Relaxed structures from a DFT study of an O vacancy near the interface of SiO2 on Si(111)

They can include metastable forms and reference structures, such as a clean host or a free molecule. Learned potentials proposed many of the starting structures, and made any amorphous part.

A periodic cell (H6O84Si182, charge +1, net moment 1 μB), relaxed in r2SCAN:
272
Lattice="11.5491 0 0 0 13.3358 0 -0.2515 0.7446 30.4363" pbc="T T T"
Si 9.472 3.58 0.549
Si 7.578 0.188 0.658
Si 11.403 0.253 0.665
Si 1.919 3.431 0.694
Si 3.67 6.901 0.706
Si 9.483 10.169 0.71
Si 1.811 10.267 0.697
Si 5.572 10.336 0.729
Si 3.742 0.378 0.769
Si 5.64 3.57 0.785
Si 11.452 6.837 0.75
Si 7.556 6.999 0.873
Si 7.596 2.437 1.417
Si 11.417 2.488 1.399
Si 11.446 9.103 1.448
Si 9.507 12.427 1.433
Si 1.812 12.508 1.431
Si 1.817 5.691 1.46
Si 5.623 5.815 1.484
Si 9.48 5.776 1.469
Si 3.705 9.13 1.49
Si 5.63 12.526 1.515
Si 7.509 9.219 1.552
Si 3.774 2.494 1.733
Si 7.605 2.46 3.799
Si 11.434 2.484 3.789
Si 1.817 5.764 3.828
Si 5.653 5.82 3.847
Si 9.514 5.791 3.835
Si 3.734 9.14 3.846
Si 11.436 9.126 3.816
Si 1.814 12.49 3.804
Si 9.517 12.456 3.805
Si 7.568 9.179 3.894
Si 5.654 12.498 3.869
Si 3.754 2.484 4.025
Si 1.787 1.359 4.645
Si 9.524 1.351 4.591
Si 7.582 4.687 4.601
Si 11.435 4.685 4.626
Si 1.809 8.004 4.596
Si 5.653 8.037 4.648
Si 9.504 8.028 4.612
Si 3.725 11.371 4.627
Si 7.587 11.394 4.65
Si 11.444 11.358 4.596
Si 5.699 1.364 4.681
Si 3.743 4.723 4.69
Si 1.806 1.356 7.006
Si 5.698 1.361 7.024
Si 9.53 1.36 6.961
Si 3.754 4.715 7.028
Si 7.603 4.703 6.962
Si 11.452 4.697 6.981
Si 1.825 8.021 6.958
Si 5.673 8.038 7.001
Si 9.525 8.031 6.982
Si 3.743 11.37 6.99
Si 7.607 11.377 7
Si 11.448 11.363 6.96
Si 9.522 3.586 7.744
Si 1.812 10.242 7.748
Si 11.432 0.239 7.783
Si 3.75 0.258 7.785
Si 7.619 0.253 7.791
Si 1.822 3.587 7.774
Si 5.691 3.594 7.769
Si 3.746 6.934 7.785
Si 7.598 6.922 7.776
Si 11.455 6.922 7.764
Si 5.676 10.267 7.773
Si 9.531 10.257 7.772
Si 7.622 0.249 10.139
Si 1.838 3.591 10.127
Si 5.715 3.596 10.114
Si 9.538 3.596 10.098
Si -0.072 6.929 10.125
Si 3.763 6.927 10.132
Si 7.612 6.93 10.144
Si 1.818 10.24 10.105
Si 5.691 10.268 10.133
Si 9.545 10.264 10.14
Si 11.439 13.577 10.145
Si 3.764 0.261 10.154
Si 3.785 2.511 10.894
Si 7.633 2.47 10.9
Si 11.447 2.48 10.887
Si 1.849 5.809 10.923
Si 5.68 5.806 10.919
Si 9.552 5.821 10.888
Si 3.753 9.154 10.883
Si 7.621 9.163 10.922
Si 1.825 12.456 10.888
Si 5.696 12.484 10.94
Si 11.452 9.138 10.95
Si 9.517 12.476 10.973
Si -0.085 2.485 13.235
Si 3.813 2.54 13.243
Si 7.662 2.465 13.249
Si 9.582 5.828 13.238
Si 3.761 9.155 13.223
Si 1.829 12.442 13.236
Si 1.875 5.811 13.285
Si 5.688 5.797 13.281
Si -0.098 9.133 13.329
Si 7.637 9.171 13.286
Si 5.708 12.488 13.309
Si 9.504 12.487 13.35
Si 1.882 1.369 13.849
Si 7.664 4.697 13.95
Si 5.715 1.406 14.033
Si -0.056 4.699 14.039
Si 5.693 8.047 13.955
Si 3.769 11.36 14.03
Si 9.572 1.388 14.133
Si 1.867 8.032 14.056
Si 9.511 8.013 14.127
Si 11.431 11.372 14.082
Si 3.77 4.728 14.191
Si 7.591 11.356 14.205
Si 1.934 1.352 16.134
Si 7.71 4.666 16.265
Si 5.701 8.052 16.271
Si 5.721 1.424 16.38
Si -0.007 4.715 16.391
Si 1.894 8.039 16.409
Si 3.756 11.351 16.376
Si 11.391 11.37 16.443
Si 9.614 1.414 16.532
Si 9.487 7.955 16.52
Si 3.788 4.742 16.638
Si 7.564 11.339 16.635
Si 3.804 13.59 17.039
Si 1.787 10.277 17.094
Si 0.08 13.63 17.089
Si 1.837 3.459 17.161
Si 5.815 3.655 17.175
Si 7.465 6.806 17.156
Si -0.033 6.939 17.168
Si 7.612 13.656 17.192
Si 9.63 3.686 17.265
Si 3.865 7.058 17.319
Si 5.572 10.163 17.29
Si 9.512 10.164 17.32
H 3.749 13.62 18.519
O 0.562 0.465 18.671
O 1.582 2.997 18.745
O 6.944 6.502 18.719
O 1.702 10.303 18.729
O 7.421 0.553 18.82
O 6.157 3.903 18.785
O 9.749 3.92 18.908
O 4.154 7.448 18.925
O 5.265 9.857 18.908
O 9.596 9.916 18.968
Si 0.187 6.841 19.493
Si 1.231 1.643 19.563
Si 6.588 5.208 19.656
H 1.23 5.851 19.849
Si 4.563 8.73 19.87
O 8.037 11.678 20.044
O 10.28 6.299 20.062
O 0.628 8.296 20.124
Si 9.543 4.85 20.231
Si 1.65 9.566 20.154
Si 8.059 13.283 20.157
O 9.559 0.501 20.348
O 2.557 1.077 20.299
Si 8.948 10.386 20.372
O 7.948 4.94 20.488
O 3.17 9.188 20.555
O 0.154 1.96 20.725
O 5.339 5.441 20.675
O 8.024 9.267 21.08
O 5.566 8.497 21.151
O 1.156 10.675 21.213
Si 10.667 0.938 21.429
O 10.089 10.758 21.437
O 7.237 13.723 21.444
O 4.809 1.345 21.574
O 10.154 4.206 21.567
Si 3.211 1.438 21.72
O -0.104 12.947 21.915
Si -0.073 11.337 21.995
Si 6.737 9.188 22.056
O 2.764 2.937 22.16
Si 5.218 5.564 22.279
Si 6.093 0.878 22.422
O 1.406 6.718 22.505
O 6.315 10.664 22.592
O 10.055 1.807 22.664
O 6.66 6.137 22.714
O 3.966 6.488 22.778
H 0.545 6.996 22.824
Si 10.47 3.369 22.894
O 2.706 13.753 22.884
O 5.145 4.144 23.048
O 6.686 2.073 23.32
O 0.466 3.463 23.27
O 5.689 13.037 23.433
Si 2.033 3.384 23.539
O 7.12 8.454 23.48
O 0.075 10.917 23.537
Si 2.555 6.321 23.572
Si 6.082 11.562 23.91
Si 7.059 6.939 24.039
Si 6.032 3.308 24.1
O 2.52 4.8 24.086
O 9.736 4.026 24.172
Si 2.303 0.711 24.431
O 2.377 2.299 24.686
O 8.463 6.367 24.657
O 0.768 13.628 24.657
O 7.239 4.107 24.8
O 4.84 11.056 24.806
H 9.85 13.114 24.825
O 7.38 11.617 24.901
O 2.282 7.146 24.957
Si 0.735 10.641 24.962
O 2.323 10.868 25.046
Si 8.665 4.792 25.07
O 5.865 6.668 25.13
O 5.051 2.843 25.297
O 0.532 9.079 25.288
O 3.312 13.25 25.412
Si 3.59 11.67 25.622
Si 11.101 13.11 25.581
Si 1.423 7.966 26.03
O -0.01 11.602 26.03
Si 7.592 11.762 26.495
O 9.086 4.704 26.647
Si 5.758 6.21 26.681
O 10.907 0.671 26.9
Si 5.107 3.174 26.876
O 0.224 7.242 26.937
O 8.996 10.985 26.864
O 5.816 4.637 27.037
O 7.598 13.308 26.959
O 2.444 8.529 27.151
O 3.883 11.456 27.204
O 4.382 6.747 27.305
O 7.077 6.926 27.302
O 6.484 10.938 27.31
O 5.925 1.984 27.597
O 3.656 3.244 27.556
O 8.468 2.351 27.66
O 10.902 3.152 27.843
Si 7.323 1.255 27.92
O 1.542 1.76 27.891
Si 9.372 3.664 27.87
O 9.293 8.387 27.887
Si -0.054 1.652 28.027
Si 3.705 8.011 28.03
O 11.19 9.718 28.048
Si 5.069 10.749 28.049
Si 11.035 8.084 28.085
O 4.808 9.167 28.134
Si 9.618 10.167 28.074
Si 8.123 7.22 28.46
Si 2.686 2.6 28.665
O 9.093 4.367 29.312
O 7.328 0.768 29.451
O 11.064 1.017 29.451
O 1.993 3.797 29.538
O 11.233 7.429 29.507
O 3.213 7.598 29.5
O 9.132 10.74 29.467
O 5.186 11.336 29.536
O 3.492 1.537 29.596
O 7.344 7.962 29.646
H 1.597 10.987 29.641
H 5.251 4.289 29.735

A periodic cell (H6O84Si182, charge +1, net moment 1 μB), relaxed in r2SCAN:
272
Lattice="11.5491 0 0 0 13.3358 0 -0.2515 0.7446 30.4363" pbc="T T T"
Si 9.834 10.344 0.406
Si 7.694 0.278 0.617
Si 3.797 0.409 0.732
Si 0.059 6.892 0.715
Si 3.783 6.933 0.731
Si 1.996 10.307 0.697
Si 5.769 10.377 0.673
Si 11.492 0.301 0.803
Si 2.035 3.491 0.754
Si 5.789 3.61 0.777
Si 7.785 6.87 0.756
Si 9.688 3.628 0.934
Si 7.798 9.213 1.175
Si 0.066 9.156 1.394
Si 9.591 12.467 1.441
Si 7.731 2.487 1.468
Si 1.936 5.741 1.507
Si 5.768 5.859 1.454
Si 3.897 9.173 1.473
Si 1.917 12.531 1.473
Si 5.743 12.582 1.455
Si 0.058 2.505 1.577
Si 9.693 5.847 1.623
Si 3.92 2.521 1.707
Si 7.743 9.189 3.648
Si 7.705 2.48 3.838
Si 5.774 5.846 3.82
Si 0.006 9.168 3.776
Si 3.868 9.17 3.825
Si 1.924 12.511 3.84
Si 5.758 12.534 3.826
Si 9.603 12.47 3.81
Si 0.03 2.488 3.922
Si 1.926 5.79 3.863
Si 9.66 5.844 3.943
Si 3.873 2.503 4.011
Si 9.624 1.363 4.615
Si 7.697 4.72 4.608
Si 1.928 8.045 4.575
Si 5.822 8.081 4.553
Si 9.621 8.096 4.603
Si -0.008 11.382 4.595
Si 3.844 11.394 4.622
Si 7.676 11.369 4.571
Si 1.934 1.368 4.709
Si 5.801 1.379 4.7
Si 0.014 4.707 4.698
Si 3.866 4.745 4.679
Si 1.917 8.054 6.939
Si 5.795 8.071 6.934
Si 7.684 11.37 6.948
Si 5.779 1.373 7.04
Si 9.613 1.369 6.98
Si 0.004 4.718 7.032
Si 3.853 4.735 7.019
Si 7.691 4.725 6.967
Si 9.613 8.08 6.976
Si -0.018 11.383 6.962
Si 3.839 11.389 6.989
Si 1.919 1.37 7.056
Si 3.853 6.969 7.737
Si 1.9 10.266 7.746
Si 7.696 0.244 7.776
Si -0.027 0.256 7.792
Si 3.847 0.263 7.824
Si 1.926 3.61 7.799
Si 5.779 3.612 7.773
Si 9.606 3.603 7.753
Si -0.005 6.959 7.758
Si 7.691 6.95 7.764
Si 5.764 10.276 7.765
Si 9.608 10.288 7.779
Si 1.913 3.614 10.146
Si 5.777 3.611 10.117
Si 9.6 3.611 10.104
Si 7.677 6.949 10.136
Si -0.004 6.955 10.12
Si 3.836 6.958 10.095
Si 1.883 10.257 10.108
Si 5.756 10.276 10.131
Si 9.603 10.283 10.146
Si 7.678 13.58 10.132
Si -0.045 0.255 10.153
Si 3.832 0.267 10.186
Si -0.036 2.497 10.885
Si 3.85 2.524 10.907
Si 7.692 2.472 10.885
Si 1.923 5.843 10.917
Si 5.734 5.829 10.903
Si 9.618 5.843 10.885
Si 3.815 9.17 10.89
Si 7.68 9.174 10.93
Si 1.883 12.466 10.906
Si -0.038 9.158 10.953
Si 5.757 12.482 10.961
Si 9.575 12.489 10.977
Si -0.041 2.497 13.231
Si 7.697 2.468 13.232
Si 9.626 5.847 13.238
Si 3.799 9.17 13.24
Si 3.853 2.551 13.253
Si 1.928 5.843 13.288
Si 5.711 5.817 13.264
Si -0.062 9.144 13.334
Si 7.672 9.174 13.296
Si 1.86 12.45 13.254
Si 5.739 12.484 13.333
Si 9.536 12.491 13.351
Si 1.919 1.379 13.856
Si 7.686 4.714 13.895
Si 5.751 1.409 14.027
Si -0.003 4.717 14.022
Si 5.726 8.056 13.978
Si 9.607 1.394 14.112
Si 9.546 8.027 14.149
Si 1.901 8.063 14.088
Si -0.093 11.374 14.093
Si 3.788 11.368 14.069
Si 3.805 4.736 14.205
Si 7.625 11.355 14.218
Si 1.946 1.348 16.14
Si 7.687 4.685 16.196
Si 5.706 8.047 16.302
Si 5.74 1.419 16.367
Si 0.022 4.717 16.371
Si 3.733 11.359 16.428
Si 9.623 1.411 16.502
Si 1.899 8.078 16.455
Si 11.37 11.361 16.455
Si 9.501 7.96 16.552
Si 7.563 11.324 16.647
Si 3.792 4.729 16.667
Si 9.609 3.702 17.137
Si 0.08 13.618 17.07
Si 3.82 13.608 17.058
Si 1.833 3.436 17.194
Si 5.836 3.643 17.164
Si 7.479 6.796 17.166
Si -0.015 6.936 17.173
Si 1.751 10.313 17.201
Si 7.627 13.642 17.169
Si 3.854 7.052 17.333
Si 5.551 10.165 17.308
Si 9.499 10.164 17.385
H 3.771 13.683 18.539
O 6.987 6.447 18.73
O 0.559 13.746 18.66
O 7.43 0.52 18.797
O 1.562 2.942 18.774
O 6.238 3.849 18.766
O 9.658 3.985 18.762
O 1.551 10.408 18.84
O 4.105 7.451 18.945
O 5.208 9.868 18.923
O 9.563 9.957 19.048
Si 0.145 6.861 19.501
Si 1.204 1.577 19.575
Si 6.624 5.151 19.66
H 1.164 5.871 19.92
Si 4.478 8.748 19.87
O 10.203 6.343 19.998
Si 9.544 4.855 20.12
O 7.933 11.65 20.135
O 0.552 8.316 20.15
Si 1.546 9.6 20.236
Si 7.974 13.257 20.172
O 2.496 1.018 20.379
Si 8.871 10.374 20.45
O 9.494 13.734 20.406
O 7.972 4.889 20.532
O 5.328 5.365 20.625
O 3.086 9.226 20.55
O 0.116 1.837 20.736
O 7.927 9.25 21.125
O 10.395 4.099 21.248
O 5.458 8.497 21.156
O 1.043 10.585 21.433
O 7.074 13.776 21.375
Si 10.604 0.87 21.46
O 9.978 10.72 21.577
O 4.651 1.431 21.699
Si 3.052 1.433 21.827
Si 6.604 9.213 22.059
O 11.343 12.901 22.068
Si 5.112 5.524 22.216
Si 11.353 11.291 22.174
O 2.51 2.905 22.253
Si 5.988 0.916 22.424
O 9.988 1.825 22.623
O 3.814 6.41 22.65
O 1.255 6.706 22.594
O 6.16 10.7 22.551
Si 10.379 3.411 22.689
O 6.498 6.179 22.698
O 5.025 4.113 23.005
H 0.398 6.904 22.976
O 2.543 13.749 23.009
O 6.644 2.087 23.31
O 0.238 3.562 23.438
O 5.572 13.067 23.418
O 9.306 4.238 23.525
O 6.911 8.512 23.508
Si 1.819 3.403 23.635
Si 2.483 6.304 23.572
O -0.117 10.98 23.786
Si 5.938 11.583 23.879
Si 6.855 6.989 24.033
Si 5.913 3.296 24.072
O 2.406 4.797 24.145
Si 2.201 0.71 24.568
O 8.285 6.444 24.591
O 2.107 2.296 24.787
O 7.061 4.165 24.784
Si 8.521 4.84 24.76
O 4.678 11.093 24.776
O 7.248 11.642 24.847
O 2.408 7.21 24.927
H 9.789 13.017 24.969
O 0.737 13.441 24.963
O 5.669 6.689 25.117
Si 0.638 10.599 25.137
O 4.93 2.745 25.238
O 2.152 11.037 25.263
O 0.573 9.03 25.355
O 3.303 13.33 25.51
Si 3.535 11.738 25.711
Si 10.973 13.123 25.803
O 9.322 4.493 26.112
Si 1.546 7.931 26.072
O -0.217 11.49 26.428
Si 7.475 11.781 26.441
Si 5.633 6.15 26.652
Si 4.925 3.101 26.821
O 8.913 11.114 26.775
O 5.585 4.569 26.949
O 7.4 13.313 26.938
O 0.493 7.062 26.952
O 10.71 0.7 27.078
O 2.54 8.634 27.137
O 7.019 6.684 27.246
O 6.425 10.869 27.221
O 8.216 2.427 27.319
O 3.865 11.464 27.262
O 4.341 6.763 27.375
O 3.464 3.188 27.466
Si 9.119 3.738 27.524
O 5.719 1.939 27.621
O 9.539 7.003 27.675
O 10.752 9.287 27.678
Si 10.183 10.764 27.666
Si 7.184 1.308 27.845
O 1.308 1.923 27.912
Si 10.945 7.687 27.978
O 10.548 3.197 28.059
Si 3.715 8.047 28.096
Si 5.077 10.758 28.076
Si 11.289 1.762 28.182
Si 8.183 6.417 28.305
O 4.825 9.189 28.289
O 8.427 4.814 28.534
Si 2.55 2.641 28.666
O 9.978 11.299 29.168
O 7.438 0.959 29.395
O -0.158 7.502 29.499
O 3.182 7.626 29.545
O 5.276 11.459 29.499
O 11.036 1.074 29.598
O 3.345 1.537 29.557
O 1.983 3.873 29.57
O 7.753 7.243 29.6
H 1.761 11.061 29.635
H 5.417 4.287 29.725

A periodic cell (H6O84Si182, charge +2), relaxed in HSE06:
272
Lattice="11.5491 0 0 0 13.3358 0 -0.2515 0.7446 30.4363" pbc="T T T"
Si 9.828 10.338 0.396
Si 7.671 0.235 0.636
Si 2.054 3.508 0.741
Si 0.089 6.905 0.718
Si 3.793 6.955 0.732
Si 1.989 10.309 0.712
Si 5.741 10.373 0.689
Si 11.47 0.278 0.789
Si 3.799 0.406 0.757
Si 5.758 3.632 0.801
Si 7.76 6.898 0.769
Si 9.639 3.643 1.201
Si 7.785 9.234 1.189
Si 0.058 9.166 1.408
Si 0.074 2.493 1.544
Si 7.665 2.455 1.487
Si 1.953 5.749 1.509
Si 5.761 5.873 1.483
Si 3.88 9.178 1.51
Si 1.907 12.534 1.482
Si 9.58 12.453 1.454
Si 5.723 12.568 1.494
Si 9.691 5.916 1.64
Si 3.905 2.517 1.73
Si 7.727 9.196 3.656
Si 5.761 5.859 3.841
Si -0.004 9.169 3.785
Si 1.907 12.509 3.844
Si 9.591 12.463 3.82
Si -0.006 2.503 3.927
Si 7.701 2.489 3.879
Si 1.925 5.797 3.865
Si 3.854 9.172 3.853
Si 5.744 12.526 3.852
Si 3.858 2.515 4.027
Si 9.649 5.834 3.981
Si 9.612 1.352 4.632
Si 7.676 4.728 4.632
Si 1.914 8.047 4.591
Si 5.812 8.091 4.575
Si 9.607 8.105 4.605
Si -0.02 11.382 4.608
Si 3.826 11.396 4.641
Si 7.665 11.37 4.592
Si 1.916 1.37 4.699
Si 5.78 1.376 4.707
Si 0.017 4.716 4.709
Si 3.856 4.753 4.698
Si 5.773 1.379 7.048
Si 9.603 1.37 6.996
Si -0.005 4.72 7.045
Si 3.842 4.74 7.034
Si 7.68 4.729 6.989
Si 1.905 8.053 6.951
Si 5.785 8.076 6.95
Si 9.602 8.074 6.981
Si -0.029 11.383 6.97
Si 3.823 11.391 7.002
Si 7.674 11.369 6.962
Si 1.895 1.379 7.051
Si 3.842 6.973 7.748
Si 7.685 0.243 7.783
Si -0.039 0.254 7.799
Si 3.831 0.269 7.815
Si 1.917 3.612 7.806
Si 5.766 3.615 7.782
Si 9.597 3.604 7.759
Si -0.016 6.961 7.766
Si 7.68 6.954 7.776
Si 1.887 10.266 7.755
Si 5.751 10.28 7.775
Si 9.598 10.286 7.782
Si 5.767 3.612 10.123
Si 9.591 3.612 10.109
Si 7.667 6.95 10.144
Si -0.016 6.955 10.126
Si 3.826 6.958 10.102
Si 1.871 10.257 10.112
Si 5.745 10.277 10.137
Si 9.594 10.28 10.147
Si 7.668 13.581 10.136
Si -0.055 0.254 10.157
Si 3.819 0.273 10.18
Si 1.903 3.614 10.151
Si -0.046 2.496 10.884
Si 3.841 2.525 10.908
Si 7.682 2.472 10.885
Si 1.912 5.842 10.917
Si 5.725 5.829 10.905
Si 9.608 5.843 10.888
Si 3.804 9.171 10.89
Si 7.67 9.175 10.93
Si 1.874 12.467 10.903
Si -0.048 9.157 10.956
Si 5.744 12.486 10.957
Si 9.566 12.487 10.974
Si -0.05 2.496 13.226
Si 7.688 2.467 13.229
Si 9.617 5.845 13.238
Si 3.788 9.169 13.235
Si 3.845 2.55 13.251
Si 1.916 5.841 13.284
Si 5.703 5.814 13.263
Si -0.072 9.142 13.333
Si 7.664 9.173 13.291
Si 1.852 12.449 13.25
Si 5.727 12.486 13.327
Si 9.528 12.489 13.345
Si 1.911 1.379 13.845
Si 7.678 4.71 13.892
Si 5.744 1.408 14.025
Si -0.013 4.714 14.016
Si 5.717 8.055 13.964
Si 9.599 1.392 14.101
Si 9.537 8.026 14.143
Si 1.892 8.06 14.081
Si -0.101 11.373 14.088
Si 3.779 11.366 14.061
Si 3.794 4.736 14.197
Si 7.615 11.354 14.204
Si 1.942 1.347 16.128
Si 7.682 4.679 16.193
Si 5.699 8.047 16.284
Si 5.735 1.416 16.365
Si 0.013 4.713 16.363
Si 1.889 8.072 16.443
Si 3.724 11.355 16.418
Si 11.364 11.361 16.449
Si 9.617 1.41 16.485
Si 9.493 7.956 16.542
Si 3.782 4.732 16.649
Si 7.555 11.321 16.626
Si 3.813 13.603 17.042
Si 9.604 3.697 17.136
Si 7.469 6.794 17.146
Si 0.076 13.621 17.055
Si 1.827 3.435 17.18
Si 5.822 3.645 17.151
Si -0.024 6.93 17.164
Si 1.743 10.306 17.189
Si 7.627 13.635 17.155
Si 3.85 7.055 17.318
Si 5.547 10.163 17.29
Si 9.489 10.162 17.369
H 3.757 13.673 18.522
O 0.552 13.76 18.64
O 6.973 6.45 18.706
O 7.452 0.5 18.782
O 1.56 2.944 18.758
O 6.204 3.864 18.752
O 9.661 3.969 18.761
O 1.549 10.385 18.826
O 4.113 7.456 18.923
O 5.217 9.864 18.902
O 9.547 9.958 19.028
Si 0.156 6.838 19.492
Si 1.206 1.58 19.559
Si 6.61 5.161 19.641
H 1.184 5.851 19.892
Si 4.492 8.749 19.854
O 10.228 6.306 20.004
Si 9.533 4.837 20.118
O 0.573 8.29 20.135
O 7.949 11.649 20.147
Si 1.557 9.578 20.221
Si 7.989 13.253 20.163
O 2.505 1.023 20.351
Si 8.878 10.365 20.441
O 9.503 13.737 20.402
O 7.959 4.898 20.501
O 3.099 9.223 20.53
O 5.333 5.379 20.628
O 0.127 1.826 20.732
O 5.469 8.505 21.143
O 7.935 9.244 21.118
O 10.317 4.07 21.282
O 1.055 10.554 21.424
O 7.085 13.782 21.356
Si 10.623 0.848 21.451
O 9.996 10.687 21.563
O 4.659 1.4 21.682
Si 3.063 1.419 21.801
O 11.356 12.869 22.039
Si 6.621 9.196 22.057
O 2.542 2.892 22.239
Si 5.124 5.512 22.218
Si -0.184 11.263 22.157
Si 5.997 0.898 22.408
O 10.024 1.78 22.64
O 1.275 6.688 22.586
O 6.184 10.671 22.582
Si 10.384 3.369 22.709
O 6.507 6.152 22.719
O 3.835 6.398 22.67
O 5.041 4.096 22.994
H 0.408 6.855 22.954
O 2.544 13.739 22.98
O 6.643 2.066 23.305
O 0.268 3.553 23.392
O 5.593 13.044 23.398
O 6.949 8.48 23.494
Si 1.839 3.386 23.61
O 9.358 4.143 23.647
Si 2.492 6.283 23.568
O -0.103 10.96 23.775
Si 5.953 11.573 23.889
Si 6.892 6.967 24.037
Si 5.92 3.278 24.061
O 2.416 4.777 24.136
Si 2.205 0.695 24.535
O 8.318 6.405 24.584
O 2.104 2.276 24.763
O 7.064 4.138 24.793
Si 8.525 4.807 24.807
O 4.695 11.089 24.79
O 2.404 7.182 24.927
O 7.251 11.661 24.874
O 0.748 13.418 24.941
H 9.793 13.016 24.967
Si 0.65 10.589 25.126
O 4.928 2.73 25.22
O 5.738 6.698 25.163
O 2.161 11.028 25.262
O 0.591 9.025 25.369
O 3.306 13.321 25.481
Si 3.539 11.737 25.701
Si 10.989 13.115 25.786
Si 1.563 7.919 26.07
O 9.258 4.524 26.216
O -0.215 11.487 26.421
Si 7.504 11.817 26.457
Si 5.678 6.115 26.675
Si 4.928 3.07 26.799
O 8.917 11.095 26.785
O 5.571 4.537 26.949
O 7.51 13.357 26.941
O 0.512 7.068 26.97
O 10.746 0.702 27.059
O 2.579 8.601 27.126
O 7.083 6.543 27.303
O 6.435 10.98 27.283
O 3.855 11.48 27.26
O 4.414 6.757 27.416
O 8.238 2.474 27.509
O 3.479 3.147 27.47
O 5.741 1.911 27.583
Si 9.179 3.76 27.624
O 9.555 7.057 27.7
O 10.802 9.309 27.705
Si 10.198 10.769 27.662
Si 7.199 1.308 27.877
O 1.345 1.865 27.965
Si 10.975 7.711 27.986
O 10.627 3.195 28.065
Si 3.764 8.054 28.083
Si 5.066 10.791 28.08
Si -0.229 1.736 28.179
O 4.864 9.209 28.237
Si 8.25 6.414 28.367
Si 2.582 2.617 28.681
O 8.63 4.849 28.726
O 9.974 11.293 29.172
O 7.362 0.908 29.428
O -0.144 7.504 29.513
O 3.236 7.669 29.547
O 5.204 11.445 29.531
O 11.01 1.059 29.592
O 3.389 1.539 29.588
O 2.01 3.857 29.576
O 7.772 7.268 29.627
H 1.762 11.059 29.654
H 5.421 4.289 29.751
